Relaxed crystal structures

Mo2Zn9Ga3 (P-3m1), relaxed in r2SCAN:
{"group": "P-3m1", "cell": {"a": 5.421, "c": 8.686}, "sites": [["Mo", "2d", "1/3", "2/3", 0.2606], ["Zn", "3e", 0.5, 0, 0], ["Zn", "6i", 0.1598, 0.8402, 0.7586], ["Ga", "3f", 0.5, 0, 0.5]]}

Er3Zn7Ga4 (C2/m), relaxed in r2SCAN:
{"group": "C2/m", "cell": {"a": 15.484, "b": 4.183, "c": 9.359, "beta": 126.95}, "sites": [["Er", "2a", 0, 0, 0], ["Er", "4i", 0.2997, 0, 0.2994], ["Zn", "2c", 0, 0, 0.5], ["Zn", "4i", 0.1447, 0, 0.4239], ["Zn", "4i", 0.3447, 0, 0.9812], ["Zn", "4i", 0.4981, 0, 0.6872], ["Ga", "4i", 0.1408, 0, 0.8599], ["Ga", "4i", 0.3462, 0, 0.718]]}

MoZn5 (Immm), relaxed in r2SCAN:
{"group": "Immm", "cell": {"a": 4.066, "b": 5.438, "c": 7.747}, "sites": [["Mo", "2a", 0, 0, 0], ["Zn", "2d", 0.5, 0, 0.5], ["Zn", "8l", 0, 0.2537, 0.334]]}

Tb2Zn2Ga3 (Cmcm), relaxed in r2SCAN:
{"group": "Cmcm", "cell": {"a": 4.274, "b": 18.477, "c": 6.871}, "sites": [["Tb", "4c", 0, 0.05, 0.25], ["Tb", "4c", 0, 0.8421, 0.25], ["Zn", "8f", 0, 0.3154, 0.5635], ["Ga", "4c", 0, 0.2238, 0.25], ["Ga", "8f", 0, 0.44, 0.0718]]}

Tb2Zn2Ga3 (Cmcm), relaxed in r2SCAN:
{"group": "Cmcm", "cell": {"a": 4.04, "b": 32.527, "c": 4.198}, "sites": [["Tb", "4c", 0, 0.0553, 0.25], ["Tb", "4c", 0, 0.8291, 0.25], ["Zn", "4c", 0, 0.2509, 0.25], ["Zn", "4c", 0, 0.6299, 0.25], ["Ga", "4c", 0, 0.4808, 0.25], ["Ga", "4c", 0, 0.4056, 0.25], ["Ga", "4c", 0, 0.704, 0.25]]}

TbZn2Ga2 (I4/mmm), relaxed in r2SCAN:
{"group": "I4/mmm", "cell": {"a": 4.094, "c": 10.682}, "sites": [["Tb", "2a", 0, 0, 0], ["Zn", "4d", 0, 0.5, 0.25], ["Ga", "4e", 0, 0, 0.3868]]}

TiZn2Ga (P4/mmm), relaxed in r2SCAN:
{"group": "P4/mmm", "cell": {"a": 3.837, "c": 3.98}, "sites": [["Ti", "1a", 0, 0, 0], ["Ga", "1c", 0.5, 0.5, 0], ["Zn", "2e", 0, 0.5, 0.5]]}

MgZnGa (C2/m), relaxed in r2SCAN:
{"group": "C2/m", "cell": {"a": 10.11, "b": 4.242, "c": 6.534, "beta": 131.62}, "sites": [["Mg", "4i", 0.0448, 0, 0.2963], ["Zn", "4i", 0.338, 0, 0.2935], ["Ga", "4i", 0.3369, 0, 0.8798]]}
